Relaxed structures: CaRh6Ge3Sb

In CaRh6Ge3Sb, one Ge atom in 9 was replaced by Si, In or Sn. All runs used one cell of 33 atoms, in which the atoms and the lattice relaxed.

CaRh6Ge3Sb (P-6m2), relaxed in r2SCAN:
{"group": "P-6m2", "cell": {"a": 7.313, "c": 3.834}, "sites": [["Ca", "1a", 0, 0, 0], ["Ge", "3k", 0.3946, 0.1973, 0.5], ["Rh", "3j", 0.5378, 0.0756, 0], ["Rh", "3k", 0.1927, 0.3854, 0.5], ["Sb", "1c", "1/3", "2/3", 0]]}

CaRh6Ge3Sb (P-6m2), relaxed in PBEsol:
{"group": "P-6m2", "cell": {"a": 7.276, "c": 3.817}, "sites": [["Ca", "1a", 0, 0, 0], ["Ge", "3k", 0.3947, 0.1974, 0.5], ["Rh", "3j", 0.5379, 0.0757, 0], ["Rh", "3k", 0.193, 0.3859, 0.5], ["Sb", "1c", "1/3", "2/3", 0]]}

CaRh6Ge3Sb (P-6m2), relaxed in HISS:
{"group": "P-6m2", "cell": {"a": 7.259, "c": 3.793}, "sites": [["Ca", "1a", 0, 0, 0], ["Ge", "3k", 0.3985, 0.1993, 0.5], ["Rh", "3j", 0.5373, 0.0746, 0], ["Rh", "3k", 0.192, 0.3841, 0.5], ["Sb", "1c", "1/3", "2/3", 0]]}

CaRh6Ge3Sb (P-6m2), relaxed in HSE06:
{"group": "P-6m2", "cell": {"a": 7.29, "c": 3.809}, "sites": [["Ca", "1a", 0, 0, 0], ["Ge", "3k", 0.3976, 0.1988, 0.5], ["Rh", "3j", 0.5374, 0.0748, 0], ["Rh", "3k", 0.1922, 0.3844, 0.5], ["Sb", "1c", "1/3", "2/3", 0]]}

Si substituting for Ge in CaRh6Ge3Sb (P-6m2), 1 in 9, relaxed in r2SCAN:
33
Lattice="-3.6498 -6.3217 3.826 7.3028 -0.0017 3.8261 -3.6529 6.3235 3.8261" pbc="T T T"
Rh -1.412 -3.409 3.814
Ca -0.001 0 3.826
Ca 7.289 0.005 3.825
Rh 3.682 0.483 3.792
Rh -2.242 2.927 3.826
Rh 2.246 2.928 3.838
Sb 0.006 4.219 3.832
Rh 1.423 -3.43 3.86
Ge -1.484 -5.075 5.741
Si 1.459 -5.057 5.739
Rh -3.648 -3.887 5.744
Rh 3.6 -3.926 5.736
Ge 0.003 -2.499 5.738
Rh -5.187 -1.22 5.739
Rh -2.107 -1.219 5.735
Rh 2.115 -1.218 5.734
Rh 5.194 -1.217 5.74
Ge -5.152 1.244 5.742
Ge -2.167 1.249 5.739
Ge 2.164 1.246 5.734
Ge 5.138 1.25 5.739
Rh -0.002 2.434 5.738
Ge -3.65 3.826 5.744
Ge 3.649 3.838 5.736
Rh -1.54 5.101 5.745
Rh 1.548 5.169 5.742
Rh 1.424 -3.434 7.616
Sb 3.652 -2.116 7.646
Ca -0.013 0.008 7.654
Rh -3.617 0.486 7.688
Rh 3.647 0.477 7.652
Rh 2.236 2.924 7.652
Sb 0.004 4.212 7.652

Si substituting for Ge in CaRh6Ge3Sb (P-6m2), 1 in 9, relaxed in PBEsol:
33
Lattice="-3.6317 -6.2903 3.8088 7.267 -0.0019 3.809 -3.6352 6.2924 3.809" pbc="T T T"
Rh -1.405 -3.391 3.799
Rh 1.415 -3.412 3.84
Ca -0.001 0.001 3.809
Ca 7.254 0.005 3.808
Rh 3.662 0.481 3.778
Rh -2.231 2.913 3.809
Rh 2.234 2.912 3.819
Sb 0.006 4.199 3.816
Ge -1.478 -5.049 5.715
Si 1.453 -5.032 5.713
Rh -3.63 -3.863 5.718
Rh 3.585 -3.903 5.71
Ge 0.002 -2.486 5.712
Rh -5.158 -1.215 5.713
Rh -2.101 -1.214 5.709
Rh 2.108 -1.215 5.707
Rh 5.166 -1.214 5.715
Ge -5.125 1.239 5.717
Ge -2.156 1.243 5.713
Ge 2.155 1.24 5.708
Ge 5.112 1.244 5.714
Rh -0.001 2.426 5.712
Ge -3.631 3.806 5.719
Ge 3.632 3.817 5.71
Rh -1.529 5.075 5.72
Rh 1.537 5.139 5.717
Rh 1.415 -3.415 7.585
Sb 3.633 -2.106 7.611
Ca -0.012 0.008 7.619
Rh 3.629 0.474 7.618
Rh 2.226 2.908 7.618
Sb 0.005 4.191 7.618
Rh -3.602 0.484 7.65

Si substituting for Ge in CaRh6Ge3Sb (P-6m2), 1 in 9, relaxed in HSE06:
33
Lattice="-3.6374 -6.3001 3.8013 7.2803 -0.0032 3.8013 -3.6429 6.3033 3.8013" pbc="T T T"
Rh -1.413 -3.394 3.789
Rh 1.422 -3.416 3.834
Ca -0.002 0.001 3.801
Ca 7.268 0.004 3.801
Rh 3.669 0.477 3.769
Rh -2.231 2.92 3.802
Rh 2.233 2.921 3.813
Sb 0.004 4.206 3.809
Ge -1.464 -5.047 5.704
Si 1.443 -5.033 5.702
Rh -3.636 -3.879 5.707
Rh 3.592 -3.922 5.698
Ge 0.002 -2.509 5.7
Rh -5.176 -1.212 5.702
Rh -2.096 -1.212 5.697
Rh 2.104 -1.212 5.696
Rh 5.183 -1.212 5.703
Ge -5.118 1.25 5.705
Ge -2.176 1.254 5.703
Ge 2.174 1.251 5.697
Ge 5.106 1.255 5.701
Rh -0.002 2.421 5.701
Ge -3.64 3.795 5.707
Ge 3.639 3.804 5.699
Rh -1.542 5.087 5.708
Rh 1.55 5.153 5.705
Rh 1.423 -3.42 7.566
Sb 3.64 -2.11 7.595
Ca -0.013 0.007 7.603
Rh -3.607 0.481 7.639
Rh 3.636 0.469 7.601
Rh 2.224 2.916 7.603
Sb 0.003 4.198 7.603

In substituting for Ge in CaRh6Ge3Sb (P-6m2), 1 in 9, relaxed in r2SCAN:
33
Lattice="-3.6727 -6.3613 3.8579 7.3394 0.0054 3.861 -3.6651 6.3588 3.861" pbc="T T T"
Rh 2.237 2.926 3.838
Rh -1.415 -3.398 3.882
Sb -3.669 -2.113 3.869
Sb 3.66 -2.112 3.86
Ca 0.004 -0.001 3.86
Rh -3.653 0.477 3.856
Rh -2.239 2.927 3.864
Rh 3.592 0.466 3.958
Ge -1.488 -5.105 5.788
In 1.494 -5.102 5.789
Rh -3.669 -3.905 5.782
Rh 3.782 -3.825 5.792
Ge 0.005 -2.518 5.79
Rh -5.226 -1.222 5.789
Rh -2.124 -1.229 5.796
Rh 2.111 -1.238 5.81
Rh 5.22 -1.213 5.783
Ge -5.15 1.261 5.765
Ge -2.171 1.252 5.797
Ge 2.157 1.258 5.814
Ge 5.171 1.261 5.784
Rh -0.004 2.447 5.798
Ge 3.674 3.836 5.816
Ge -3.675 3.864 5.767
Rh 1.54 4.998 5.789
Rh -1.536 5.152 5.771
Rh -3.739 0.468 7.628
Rh -2.271 3.017 7.623
Sb -3.676 -2.126 7.709
Ca -7.282 -0.006 7.733
Ca 0.032 -0.045 7.706
Rh 2.265 2.936 7.721
Rh 1.393 -3.35 7.811

In substituting for Ge in CaRh6Ge3Sb (P-6m2), 1 in 9, relaxed in PBEsol:
33
Lattice="-3.6541 -6.3291 3.8405 7.3016 0.0058 3.8436 -3.6458 6.3262 3.8436" pbc="T T T"
Sb 3.639 -2.099 3.843
Ca 0.004 -0.001 3.843
Rh -3.634 0.477 3.839
Rh -2.229 2.91 3.846
Rh 2.226 2.912 3.825
Sb -0.005 4.212 3.833
Rh -1.408 -3.382 3.86
Sb -3.65 -2.1 3.852
Rh 3.574 0.465 3.932
Ge -5.122 1.255 5.74
Ge -3.658 3.842 5.741
Rh -1.528 5.12 5.745
Ge -1.478 -5.079 5.761
In 1.498 -5.083 5.763
Rh -3.649 -3.882 5.754
Rh 3.762 -3.8 5.767
Ge 0.006 -2.508 5.765
Rh -5.196 -1.218 5.763
Rh -2.116 -1.226 5.772
Rh 2.105 -1.23 5.784
Rh 5.187 -1.207 5.756
Ge -2.161 1.245 5.774
Ge 2.146 1.254 5.787
Ge 5.143 1.257 5.754
Rh -0.006 2.439 5.773
Ge 3.655 3.816 5.789
Rh 1.527 4.97 5.762
Rh -3.72 0.465 7.602
Rh -2.261 3 7.597
Ca -7.244 -0.007 7.698
Ca 0.032 -0.044 7.672
Rh 2.253 2.922 7.686
Rh 1.386 -3.332 7.767

In substituting for Ge in CaRh6Ge3Sb (P-6m2), 1 in 9, relaxed in HSE06:
33
Lattice="-3.6627 -6.344 3.8345 7.3146 0.0078 3.837 -3.6506 6.3385 3.837" pbc="T T T"
Sb -3.657 -2.106 3.847
Sb 3.647 -2.105 3.836
Ca 0.004 -0.001 3.836
Rh -3.64 0.47 3.833
Rh -2.226 2.919 3.839
Sb -0.004 4.222 3.826
Rh -1.416 -3.385 3.862
Rh 3.581 0.458 3.928
Rh -3.662 -3.902 5.744
Rh 5.207 -1.203 5.746
Ge -5.116 1.268 5.733
Ge 5.132 1.27 5.745
Ge -3.662 3.828 5.734
Rh -1.536 5.139 5.734
Ge -1.47 -5.081 5.751
In 1.485 -5.086 5.753
Rh 3.769 -3.815 5.757
Ge 0.003 -2.529 5.756
Rh -5.218 -1.216 5.753
Rh -2.113 -1.22 5.763
Rh 2.097 -1.23 5.775
Ge -2.183 1.261 5.764
Ge 2.169 1.267 5.775
Rh -0.004 2.432 5.764
Ge 3.659 3.805 5.777
Rh 1.539 4.983 5.752
Rh -1.438 -3.424 7.645
Rh -3.726 0.458 7.583
Rh -2.256 3.01 7.581
Ca -7.256 -0.012 7.685
Ca 0.035 -0.044 7.659
Rh 2.256 2.93 7.673
Rh 1.393 -3.337 7.761

Sn substituting for Ge in CaRh6Ge3Sb (P-6m2), 1 in 9, relaxed in r2SCAN:
33
Lattice="-3.67 -6.3566 3.8555 7.3441 -0.0012 3.8574 -3.6731 6.3595 3.8574" pbc="T T T"
Sb -0.011 4.229 3.85
Rh -1.417 -3.403 3.876
Sb -3.667 -2.104 3.864
Sb 3.667 -2.116 3.857
Ca -0.002 0.002 3.857
Rh -3.663 0.484 3.853
Rh 3.612 0.468 3.928
Rh -2.25 2.931 3.86
Ca -3.61 6.336 3.875
Ge -1.513 -5.106 5.786
Sn 1.511 -5.109 5.785
Rh -3.676 -3.899 5.776
Rh 3.768 -3.842 5.79
Ge -0.004 -2.492 5.783
Rh -5.221 -1.223 5.785
Rh -2.131 -1.223 5.793
Rh 2.119 -1.23 5.796
Rh 5.22 -1.221 5.78
Ge -5.157 1.26 5.767
Ge -2.169 1.252 5.788
Ge 2.158 1.26 5.8
Ge 5.176 1.252 5.783
Rh -0.005 2.451 5.791
Ge 3.675 3.836 5.804
Ge -3.684 3.862 5.771
Rh 1.539 5.019 5.781
Rh -1.548 5.141 5.775
Rh -3.731 0.471 7.647
Rh -2.272 2.999 7.643
Rh -1.431 -3.427 7.693
Ca 0.053 -0.042 7.696
Rh 2.26 2.935 7.714
Rh 1.401 -3.361 7.779

Sn substituting for Ge in CaRh6Ge3Sb (P-6m2), 1 in 9, relaxed in PBEsol:
33
Lattice="-3.6511 -6.3238 3.838 7.3071 -0.0016 3.84 -3.6549 6.3273 3.84" pbc="T T T"
Sb -3.648 -2.092 3.847
Sb 3.647 -2.105 3.839
Ca -0.002 0.002 3.839
Rh -3.644 0.483 3.836
Rh -2.24 2.916 3.843
Sb -0.012 4.207 3.831
Rh -1.41 -3.386 3.856
Rh 3.593 0.467 3.906
Ca -3.591 6.304 3.858
Rh -3.657 -3.876 5.749
Ge -5.13 1.255 5.741
Ge -3.667 3.841 5.745
Rh -1.538 5.111 5.749
Ge -1.503 -5.079 5.76
Sn 1.512 -5.088 5.758
Rh 3.75 -3.818 5.764
Ge -0.003 -2.482 5.757
Rh -5.192 -1.218 5.758
Rh -2.122 -1.218 5.768
Rh 2.112 -1.224 5.77
Rh 5.19 -1.216 5.753
Ge -2.16 1.246 5.763
Ge 5.148 1.247 5.755
Ge 2.148 1.255 5.774
Rh -0.006 2.442 5.765
Ge 3.656 3.815 5.778
Rh 1.527 4.99 5.755
Rh -3.713 0.469 7.617
Rh -2.262 2.983 7.612
Rh -1.423 -3.409 7.661
Rh 1.394 -3.344 7.74
Ca 0.053 -0.042 7.661
Rh 2.248 2.92 7.679

Sn substituting for Ge in CaRh6Ge3Sb (P-6m2), 1 in 9, relaxed in HISS:
33
Lattice="-3.6442 -6.3119 3.8148 7.2887 0.0008 3.8164 -3.6436 6.3126 3.8164" pbc="T T T"
Rh -1.412 -3.376 3.839
Sb -3.64 -2.09 3.825
Sb 3.639 -2.101 3.816
Ca -0.002 0.002 3.816
Rh -3.636 0.473 3.815
Rh -2.227 2.914 3.817
Sb -0.009 4.198 3.807
Ca -3.58 6.286 3.833
Rh 3.588 0.458 3.883
Ge -1.484 -5.057 5.724
Sn 1.488 -5.066 5.723
Rh -3.651 -3.881 5.715
Rh 3.735 -3.819 5.728
Ge -0.006 -2.498 5.723
Rh -5.191 -1.21 5.723
Rh -2.108 -1.208 5.732
Rh 2.095 -1.218 5.735
Rh 5.186 -1.207 5.718
Ge -5.098 1.265 5.708
Ge -2.176 1.258 5.726
Ge 2.165 1.264 5.737
Ge 5.112 1.257 5.722
Rh -0.005 2.425 5.73
Ge -3.656 3.807 5.712
Ge 3.644 3.784 5.74
Rh 1.532 4.989 5.72
Rh -1.541 5.109 5.713
Rh -1.426 -3.4 7.608
Ca 0.055 -0.041 7.615
Rh -3.7 0.459 7.567
Rh 2.239 2.917 7.632
Rh -2.246 2.977 7.566
Rh 1.397 -3.335 7.696

Sn substituting for Ge in CaRh6Ge3Sb (P-6m2), 1 in 9, relaxed in HSE06:
33
Lattice="-3.6594 -6.3383 3.8304 7.3202 0.0002 3.832 -3.6599 6.3396 3.832" pbc="T T T"
Sb -3.655 -2.098 3.84
Sb 3.655 -2.11 3.831
Ca -0.002 0.002 3.831
Rh -3.651 0.476 3.83
Rh -2.237 2.925 3.833
Sb -0.01 4.215 3.823
Ca -3.597 6.313 3.849
Rh -1.417 -3.39 3.853
Rh 3.602 0.461 3.898
Ge -1.494 -5.081 5.747
Sn 1.5 -5.091 5.747
Rh -3.667 -3.895 5.737
Ge -0.006 -2.503 5.746
Rh -5.211 -1.217 5.747
Rh 5.208 -1.213 5.742
Ge -5.125 1.267 5.731
Ge 5.139 1.259 5.744
Ge -3.672 3.828 5.735
Rh 1.537 5.008 5.743
Rh -1.547 5.129 5.736
Rh 3.753 -3.834 5.752
Rh -2.119 -1.214 5.756
Rh 2.106 -1.223 5.758
Ge -2.18 1.26 5.751
Ge 2.17 1.267 5.76
Rh -0.005 2.437 5.753
Ge 3.661 3.806 5.764
Rh -1.432 -3.415 7.641
Ca 0.055 -0.04 7.646
Rh -3.717 0.462 7.599
Rh -2.257 2.991 7.597
Rh 1.402 -3.349 7.726
Rh 2.249 2.929 7.663
